Relaxed structures: P6/mmm SrPd5(0001) on P-31m Ta2N(0001)

1 cell of SrPd5(0001) on 1 of Ta2N(0001), with [2-1-10] along [11-20]; the film is strained by −2.0% and −2.0% in the plane and +1.9% along its normal. The learned potential PET-MAD placed the film on the substrate, for up to three pairs of terminations. DFT then relaxed up to 6 Å on each side of the interface, with the rest of the substrate held and the rest of the film rigid, and the same atoms of each slab alone.

The interface (9 N, 15 Pd, 3 Sr and 18 Ta atoms), relaxed in r2SCAN+rVV10:
45
Lattice="5.2791 0 0 -2.6396 4.5719 0 0 0 40.32" pbc="T T F"
N 2.641 1.526 6.983
N 0.004 3.047 6.98
Ta 1.799 0.001 7.928
Ta -0.899 1.562 7.929
Ta 1.743 3.018 7.927
N 0.003 0.003 9.16
Ta 0.882 1.527 10.347
Ta 3.521 3.045 10.343
Ta 0.879 4.571 10.344
N 2.64 1.526 11.584
N 0 3.049 11.583
Ta 1.76 0 12.837
Ta -0.88 1.524 12.837
Ta 1.76 3.048 12.837
N 0 0 14.05
Ta 0.884 1.53 15.25
Ta 3.523 0.005 15.258
Ta -1.757 3.054 15.258
N 2.639 1.528 16.504
N 0.004 3.049 16.504
Ta 1.755 0.004 17.742
Ta -0.873 1.521 17.743
Ta 1.762 3.052 17.745
N 0.003 0.004 18.929
Ta -1.743 3.019 20.142
Ta 0.849 4.57 20.142
Ta 0.895 1.546 20.168
Pd 2.698 1.524 22.18
Pd -0.026 3.096 22.18
Pd 2.628 4.547 22.195
Pd 3.541 0.012 24.339
Pd -1.754 3.07 24.339
Sr 0.892 1.538 24.887
Pd 3.529 1.536 26.651
Pd -0.428 3.821 26.651
Pd 2.211 3.822 26.658
Pd 3.529 0.01 28.898
Sr 0.888 1.532 28.85
Pd -1.75 3.057 28.899
Pd 3.53 1.533 31.113
Pd -0.429 3.818 31.113
Pd 2.208 3.818 31.114
Sr 0.889 1.535 33.089
Pd 3.53 0.013 33.361
Pd -1.749 3.062 33.362

The strained slab of P6/mmm SrPd5(0001) alone (15 Pd and 3 Sr atoms), relaxed in r2SCAN+rVV10:
18
Lattice="5.2791 0 0 -2.6396 4.5719 0 0 0 25.6" pbc="T T F"
Pd 3.53 1.531 7.271
Pd -0.427 3.815 7.27
Pd 2.213 3.819 7.264
Sr 0.891 1.531 9.335
Pd 3.533 0.005 9.484
Pd -1.751 3.056 9.484
Pd 3.53 1.53 11.676
Pd -0.429 3.817 11.677
Pd 2.21 3.816 11.682
Sr 0.889 1.529 13.849
Pd 3.53 0.006 13.897
Pd -1.749 3.053 13.898
Pd 3.531 1.53 16.112
Pd -0.428 3.815 16.112
Pd 2.209 3.814 16.112
Sr 0.89 1.532 18.087
Pd 3.531 0.009 18.359
Pd -1.749 3.058 18.361

The interface (9 N, 15 Pd, 3 Sr and 18 Ta atoms), relaxed in r2SCAN+rVV10:
45
Lattice="5.2791 0 0 -2.6396 4.5719 0 0 0 40.32" pbc="T T F"
N 2.641 1.526 6.893
N 0.004 3.047 6.89
Ta 1.799 0.001 7.839
Ta -0.899 1.562 7.84
Ta 1.743 3.018 7.838
N 0.003 0.003 9.071
Ta 0.882 1.527 10.258
Ta 3.521 3.045 10.254
Ta 0.879 4.571 10.255
N 2.64 1.526 11.494
N 0 3.049 11.494
Ta 1.76 0 12.747
Ta -0.88 1.524 12.747
Ta 1.76 3.048 12.747
N 0 0 13.96
Ta 3.523 0.004 15.168
Ta 0.881 1.529 15.163
Ta -1.759 3.055 15.17
N 2.639 1.529 16.414
N 0.002 3.05 16.413
Ta 1.754 0.005 17.652
Ta -0.874 1.526 17.652
Ta 1.761 3.058 17.654
N 0.001 0.006 18.848
Ta 3.514 3.002 20.047
Ta 3.483 0.038 20.05
Ta 0.924 1.546 20.054
Pd 0.002 3.045 22.086
Pd 2.639 4.562 22.115
Sr 2.642 1.521 23.065
Pd 0.011 1.524 24.544
Pd -1.322 3.801 24.54
Pd 1.315 3.817 24.545
Pd -0.01 3.058 26.784
Pd -2.627 4.569 26.784
Sr 2.641 1.526 26.985
Pd -0.001 1.524 29.036
Pd -1.32 3.808 29.035
Pd 1.321 3.807 29.036
Pd 0.005 0.003 31.239
Pd 0.002 3.052 31.24
Sr 2.643 1.527 31.31
Pd 0.003 1.525 33.475
Pd -1.323 3.809 33.474
Pd 1.319 3.812 33.472

The strained slab of P6/mmm SrPd5(0001) alone (15 Pd and 3 Sr atoms), relaxed in r2SCAN+rVV10:
18
Lattice="5.2791 0 0 -2.6396 4.5719 0 0 0 25.6" pbc="T T F"
Pd -0.001 0.009 7.218
Pd 0.002 3.055 7.218
Sr 2.639 1.531 7.507
Pd 0.001 1.53 9.483
Pd -1.32 3.816 9.486
Pd 1.32 3.816 9.483
Pd 0.002 0.005 11.702
Pd -0.003 3.055 11.702
Sr 2.639 1.53 11.757
Pd -0.001 1.53 13.92
Pd -1.32 3.815 13.919
Pd 1.321 3.814 13.92
Pd 0.005 0.009 16.123
Pd 0.002 3.059 16.124
Sr 2.642 1.534 16.194
Pd 0.003 1.532 18.359
Pd -1.323 3.815 18.358
Pd 1.319 3.819 18.356

The interface (9 N, 15 Pd, 3 Sr and 18 Ta atoms), relaxed in r2SCAN+rVV10:
45
Lattice="5.2791 0 0 -2.6396 4.5719 0 0 0 40.32" pbc="T T F"
N 2.642 1.527 6.899
Ta 1.798 0.024 7.864
Ta 4.363 1.557 7.869
Ta 1.758 3.008 7.86
N 0.003 0.004 9.072
Ta 3.515 0 10.248
Ta 3.519 3.042 10.246
Ta 0.887 1.527 10.253
N 2.642 1.526 11.497
N -0.001 3.049 11.493
Ta 1.76 0 12.743
Ta -0.88 1.524 12.743
Ta 1.76 3.048 12.743
N 0 0 13.956
Ta 3.519 0 15.169
Ta 0.88 1.524 15.169
Ta -1.76 3.048 15.169
N 2.641 1.522 16.417
N 0 3.048 16.417
Ta -0.875 1.526 17.67
Ta 1.755 3.048 17.668
Ta -0.874 4.567 17.669
N -2.639 4.571 18.844
Ta 0.878 1.54 20.091
Ta -1.738 3.038 20.08
Ta 0.865 4.551 20.089
N -0.002 3.04 21.053
Pd 1.582 0.333 22.256
Pd 4.218 1.199 22.252
Pd 2.147 3.059 22.255
Pd 0.01 0.018 24.485
Pd 2.661 1.537 24.482
Sr 0.016 3.062 24.804
Pd 1.335 0.774 26.756
Pd 3.975 0.778 26.761
Pd 2.652 3.062 26.756
Sr 0.011 3.058 28.942
Pd 0.012 0.011 28.991
Pd 2.652 1.536 28.99
Pd 1.333 0.772 31.205
Pd 3.97 0.772 31.205
Pd 2.652 3.059 31.205
Sr 0.011 3.061 33.18
Pd 0.013 0.016 33.454
Pd 2.652 1.539 33.453
